Relaxed structures: F-43m LiAlSi(100) on I4/mmm Ca4P2O(101)

6 cells of LiAlSi(100) on 3 of Ca4P2O(101), with [011] along [1-1-1]; the film is strained by +3.5% and −2.9% in the plane and +0.1% along its normal. The learned potential PET-MAD placed the film on the substrate, for up to three pairs of terminations. DFT then relaxed up to 6 Å on each side of the interface, with the rest of the substrate held and the rest of the film rigid, and the same atoms of each slab alone.

The strained slab of F-43m LiAlSi(100) alone (48 Al, 48 Li and 48 Si atoms), relaxed in r2SCAN+rVV10:
144
Lattice="2.2415 7.8317 0 -13.4488 0 0 0 0 38.4" pbc="T T F"
Li -3.898 3.21 7.231
Si -4.948 5.723 7.205
Si -2.117 0.967 7.286
Si -10.26 3.208 7.252
Li -0.61 6.407 8.203
Li -6.602 0.173 8.399
Li -10.935 1.002 8.463
Li -9.551 5.379 8.502
Li -1.328 2.932 8.847
Al -6.414 6.108 9.05
Al -0.686 0.21 9.056
Al -8.824 2.721 9.068
Al -11.694 3.661 9.063
Al -3.627 5.349 9.126
Al -3.533 1.069 9.191
Si -8.774 0.518 10.235
Si 1.601 5.847 10.236
Si -12.866 1.885 10.357
Si -3.584 3.208 10.354
Si -7.705 4.487 10.364
Si -2.435 7.097 10.385
Al -10.821 1.223 11.765
Al -1.506 2.532 11.797
Al -5.643 3.871 11.779
Al -9.736 5.173 11.759
Al -0.394 6.466 11.782
Al -4.509 7.76 11.771
Li -4.157 1.251 11.923
Li -8.214 2.482 11.861
Li 1.083 3.904 11.874
Li -2.991 5.143 11.92
Li -7.139 6.469 11.879
Li -11.213 7.736 11.886
Si -2.075 0.589 13.287
Si -6.184 1.894 13.287
Si -10.293 3.2 13.287
Si -0.954 4.505 13.287
Si -5.063 5.81 13.287
Si -9.173 7.115 13.287
Li -10.855 1.241 14.804
Al -4.13 1.242 14.757
Al -8.239 2.547 14.757
Li -1.515 2.546 14.804
Li -5.625 3.852 14.804
Al 1.1 3.853 14.757
Li -9.734 5.157 14.804
Al -3.009 5.158 14.757
Al -7.118 6.463 14.757
Li -0.395 6.462 14.804
Li -4.504 7.767 14.804
Al 2.221 7.768 14.757
Si -8.799 0.589 16.244
Si 0.54 1.894 16.244
Si -3.569 3.2 16.244
Si -7.679 4.505 16.244
Si 1.661 5.81 16.244
Si -2.448 7.115 16.244
Al -10.854 1.242 17.714
Al -1.515 2.547 17.714
Al -5.624 3.853 17.714
Al -9.734 5.158 17.714
Al -0.394 6.463 17.714
Al -4.503 7.768 17.714
Li -4.13 1.241 17.761
Li -8.24 2.546 17.761
Li 1.1 3.852 17.761
Li -3.01 5.157 17.761
Li -7.119 6.462 17.761
Li 2.221 7.767 17.761
Si -2.075 0.589 19.201
Si -6.184 1.894 19.201
Si -10.293 3.2 19.201
Si -0.954 4.505 19.201
Si -5.063 5.81 19.201
Si -9.173 7.115 19.201
Li -10.855 1.241 20.718
Al -4.13 1.242 20.67
Al -8.239 2.547 20.67
Li -1.515 2.546 20.718
Li -5.625 3.852 20.718
Al 1.1 3.853 20.67
Li -9.734 5.157 20.718
Al -3.009 5.158 20.67
Al -7.118 6.463 20.67
Li -0.395 6.462 20.718
Li -4.504 7.767 20.718
Al 2.221 7.768 20.67
Si -8.799 0.589 22.158
Si 0.54 1.894 22.158
Si -3.569 3.2 22.158
Si -7.679 4.505 22.158
Si 1.661 5.81 22.158
Si -2.448 7.115 22.158
Al -10.854 1.242 23.627
Al -1.515 2.547 23.627
Al -5.624 3.853 23.627
Al -9.734 5.158 23.627
Al -0.394 6.463 23.627
Al -4.503 7.768 23.627
Li -4.13 1.241 23.674
Li -8.24 2.546 23.674
Li 1.1 3.852 23.674
Li -3.01 5.157 23.674
Li -7.119 6.462 23.674
Li 2.221 7.767 23.674
Si -2.075 0.589 25.114
Si -6.184 1.894 25.114
Si -10.293 3.2 25.114
Si -0.954 4.505 25.114
Si -5.063 5.81 25.114
Si -9.173 7.115 25.114
Al -4.136 1.239 26.61
Li -10.849 1.276 26.599
Li -1.522 2.514 26.6
Al -8.234 2.551 26.611
Al 1.094 3.85 26.61
Li -5.618 3.886 26.599
Li -9.74 5.125 26.6
Al -3.004 5.162 26.611
Al -7.125 6.46 26.61
Li -0.388 6.497 26.599
Li -4.51 7.735 26.6
Al -11.222 7.772 26.611
Si -8.801 0.59 28.064
Si 0.541 1.895 28.095
Si -3.571 3.201 28.064
Si -7.677 4.506 28.095
Si 1.659 5.811 28.064
Si -2.447 7.116 28.095
Al -6.591 0.476 29.35
Al -1.361 3.087 29.35
Al -9.579 5.698 29.35
Al -11.008 0.694 29.351
Al -5.778 3.305 29.351
Al -0.547 5.916 29.351
Li -3.908 1.187 29.976
Li -8.465 2.597 29.962
Li -12.127 3.798 29.976
Li -3.234 5.207 29.962
Li -6.897 6.408 29.976
Li 1.996 7.818 29.962
Si -6.188 1.899 31.211
Si -0.958 4.509 31.211
Si -9.177 7.12 31.211
